Relaxed structures: ScAgSe2

One point defect at a time was put into ScAgSe2: Sc vacancy; Sc-on-Ag antisite; Se interstitial. The perfect cell has 28 atoms. Its lattice was held, and the atoms relaxed.

ScAgSe2 (R3m), relaxed in r2SCAN+D3(BJ)-ATM:
{"group": "R3m", "cell": {"a": 3.902, "c": 21.339}, "sites": [["Ag", "3a", 0, 0, 0.9988], ["Sc", "3a", 0, 0, 0.1468], ["Se", "3a", 0, 0, 0.4056], ["Se", "3a", 0, 0, 0.8802]]}

A neutral Sc vacancy in ScAgSe2 (R3m), 28-atom cell, relaxed in r2SCAN:
{"group": "R3", "cell": {"a": 10.384, "c": 21.397}, "sites": [["Ag", "3a", 0, 0, 0.0084], ["Ag", "9b", 0.031, 0.2426, 0.6659], ["Ag", "9b", 0.172, 0.7389, 0.996], ["Sc", "9b", 0.0477, 0.2377, 0.8143], ["Sc", "9b", 0.1375, 0.7171, 0.1478], ["Se", "3a", 0, 0, 0.4052], ["Se", "3a", 0, 0, 0.8844], ["Se", "9b", 0.0488, 0.2418, 0.0716], ["Se", "9b", 0.049, 0.2372, 0.5468], ["Se", "9b", 0.1395, 0.7112, 0.4047], ["Se", "9b", 0.1451, 0.7174, 0.8784]]}

A neutral Sc vacancy in ScAgSe2 (R3m), 28-atom cell, relaxed in PBEsol:
{"group": "R3", "cell": {"a": 10.278, "c": 21.026}, "sites": [["Ag", "3a", 0, 0, 0.9923], ["Ag", "9b", 0.0649, 0.8253, 0.6688], ["Ag", "9b", 0.1269, 0.4212, 0.9991], ["Sc", "9b", 0.0498, 0.8056, 0.5195], ["Sc", "9b", 0.1438, 0.4277, 0.8526], ["Se", "3a", 0, 0, 0.1157], ["Se", "3a", 0, 0, 0.597], ["Se", "9b", 0.0456, 0.8068, 0.2644], ["Se", "9b", 0.0489, 0.8121, 0.7882], ["Se", "9b", 0.1429, 0.4278, 0.5952], ["Se", "9b", 0.1444, 0.4287, 0.1192]]}

A neutral Sc-on-Ag antisite in ScAgSe2 (R3m), 28-atom cell, relaxed in r2SCAN:
{"group": "R3", "cell": {"a": 10.384, "c": 21.397}, "sites": [["Ag", "9b", 0.045, 0.2261, 0.3782], ["Ag", "9b", 0.1401, 0.71, 0.7135], ["Sc", "3a", 0, 0, 0.7198], ["Sc", "3a", 0, 0, 0.8665], ["Sc", "9b", 0.0494, 0.237, 0.5278], ["Sc", "9b", 0.1419, 0.7108, 0.8603], ["Se", "3a", 0, 0, 0.1186], ["Se", "3a", 0, 0, 0.5982], ["Se", "9b", 0.0435, 0.2318, 0.784], ["Se", "9b", 0.0464, 0.2381, 0.2598], ["Se", "9b", 0.1387, 0.7133, 0.5951], ["Se", "9b", 0.145, 0.715, 0.1204]]}

A neutral Sc-on-Ag antisite in ScAgSe2 (R3m), 28-atom cell, relaxed in PBEsol:
{"group": "R3", "cell": {"a": 10.278, "c": 21.026}, "sites": [["Ag", "9b", 0.0495, 0.8051, 0.9519], ["Ag", "9b", 0.144, 0.4253, 0.2869], ["Sc", "3a", 0, 0, 0.1313], ["Sc", "3a", 0, 0, 0.2812], ["Sc", "9b", 0.0412, 0.8083, 0.8069], ["Sc", "9b", 0.146, 0.4302, 0.1401], ["Se", "3a", 0, 0, 0.4031], ["Se", "3a", 0, 0, 0.8841], ["Se", "9b", 0.047, 0.8034, 0.0708], ["Se", "9b", 0.0499, 0.8134, 0.5488], ["Se", "9b", 0.1402, 0.4283, 0.4061], ["Se", "9b", 0.1476, 0.4362, 0.8818]]}

A neutral Se interstitial in ScAgSe2 (R3m), 28-atom cell, relaxed in r2SCAN:
29
Lattice="5.8871 -1.133 -7.1323 -3.9248 -4.5319 -7.1323 -1.9624 5.6649 -7.1323" pbc="T T T"
Se 0.286 -0.048 -18.826
Sc 0.113 -2.297 -17.369
Sc -1.668 1.185 -17.355
Se -1.901 -1.13 -15.914
Se 2.048 -1.12 -15.77
Se 0.211 2.23 -15.747
Ag 0.046 -2.187 -14.184
Ag -5.794 1.072 -14.249
Ag 2.329 1.237 -14.205
Ag -2.685 0.652 -14.073
Se 1.319 4.366 -12.331
Se -1.882 1.049 -11.708
Se 2.135 1.02 -11.677
Se 0.114 -2.213 -11.621
Sc 0.149 2.524 -10.694
Sc -1.84 -1.105 -10.186
Sc -3.775 2.266 -10.24
Sc 2.021 -1.122 -10.069
Se -1.902 -3.51 -8.853
Se 0.069 0.19 -8.767
Se -1.782 3.452 -8.83
Se 3.988 0.051 -8.606
Ag 0.073 -2.247 -7.465
Ag 0.045 2.361 -7.101
Ag -1.835 -0.077 -6.863
Se 0.93 -1.268 -5.181
Se 0.11 2.333 -4.559
Se -2.073 -1.131 -4.53
Sc -0.141 0.103 -3.142

A neutral Se interstitial in ScAgSe2 (R3m), 28-atom cell, relaxed in PBEsol:
29
Lattice="5.8272 -1.1214 -7.0085 -3.8848 -4.4858 -7.0085 -1.9424 5.6072 -7.0085" pbc="T T T"
Se 0.264 -0.067 -18.51
Sc 0.109 -2.282 -17.035
Sc -1.658 1.175 -17.012
Se -1.884 -1.124 -15.589
Se 2.023 -1.11 -15.449
Se 0.236 2.197 -15.432
Ag 0.044 -2.187 -13.957
Ag 2.352 1.208 -13.979
Ag -2.692 0.691 -13.837
Se 1.323 4.326 -12.122
Se -1.862 1.024 -11.507
Se 2.127 1.003 -11.483
Se 0.105 -2.195 -11.426
Sc 0.152 2.505 -10.513
Sc -3.747 2.23 -10.066
Sc -1.805 -1.085 -9.958
Sc 2.002 -1.129 -9.884
Se -1.915 -3.475 -8.684
Se -1.76 3.417 -8.701
Se 0.106 0.239 -8.604
Se 3.937 0.024 -8.412
Ag 0.087 -2.2 -7.431
Ag -0.005 2.398 -6.977
Ag -1.858 5.501 -7.016
Ag -1.761 -0.048 -6.76
Se 0.894 -1.277 -5.129
Se -2.074 -1.138 -4.489
Se 0.126 2.331 -4.475
Sc -0.163 0.102 -3.112

A neutral Se interstitial in ScAgSe2 (R3m), 28-atom cell, relaxed in r2SCAN+D3(BJ)-ATM:
29
Lattice="5.8526 -1.1263 -7.113 -3.9017 -4.5053 -7.113 -1.9509 5.6316 -7.113" pbc="T T T"
Se 0.291 -0.052 -18.779
Sc 0.114 -2.285 -17.317
Sc -1.659 1.177 -17.312
Se -1.891 -1.124 -15.874
Se 2.034 -1.116 -15.716
Se 0.209 2.211 -15.693
Ag -5.763 1.06 -14.21
Ag 2.322 1.253 -14.165
Ag 0.031 -2.172 -14.143
Ag -2.681 0.644 -14.033
Se 1.32 4.342 -12.314
Se -1.866 1.04 -11.682
Se 2.128 1.006 -11.652
Se 0.109 -2.2 -11.593
Sc 0.151 2.508 -10.674
Sc -3.75 2.248 -10.207
Sc -1.83 -1.096 -10.148
Sc 2.008 -1.121 -10.038
Se -1.898 -3.49 -8.827
Se -1.763 3.43 -8.811
Se 0.076 0.199 -8.741
Se 3.959 0.045 -8.573
Ag 0.062 -2.233 -7.447
Ag 0.053 2.35 -7.076
Ag -1.821 -0.055 -6.836
Se 0.923 -1.253 -5.179
Se -2.068 -1.136 -4.525
Se 0.114 2.32 -4.548
Sc -0.145 0.098 -3.136
